Crystal record: GeZn2PSb (P4mm)

This crystal was built from PbZn2PAs (P4mm; itself a randomly generated crystal) by replacing Pb by Hg, then replacing As by Sb, then replacing Hg by Ge.

PBE: plane-wave DFT (VASP), gave the structure
PET-OMat-S: machine-learned potential, relaxed for itself

Computing times, on virtual CPUs of a shared server
Method | k-points | One run
PBE (VASP) | 10×10×5 | 87 s on 1 CPU
PET-OMat-S | n/a | under 1 s on 1 CPU
One run is the wall time to compute the 5-atom cell from scratch, at fixed geometry with those k-points, plus any analysis of its bands, orbitals and charges, which differs between methods.

A machine-learned potential finds that this structure, once disturbed, distorts and gains at least 78 meV per atom. The density of states is a broadened average over interpolated bands, and can be 20% or more from the value at the Fermi level itself. The formation energy's elemental references include orthorhombic P.

The crystal is tetragonal (P4mm). Its primitive cell in POSCAR format:
GeZn2PSb
1.0
3.9847 0 0
0 3.9847 0
0 0 7.144
P Zn Sb Ge
1 2 1 1
Direct
0 0 0.8378
0.5 0 0.6012
0 0.5 0.6012
0.5 0.5 0.3408
0.5 0.5 0.9191

Method | Formation energy (eV/atom) | Volume per atom (Å³) | Density of states at E_F (states/eV per atom)
PBE | 0.193 | 22.69 | 0.33
PET-OMat-S | 0.183 | 22.45 | n/a

It has no band gap in PBE. Local-orbital LDA in the program SIESTA disagrees on the volume per atom, giving 20.77 Å³.

At 0 K, PET-OMat-S finds it unstable, with imaginary vibration at the zone centre (down to 95i cm⁻¹). In PBE it is unstable against its elements.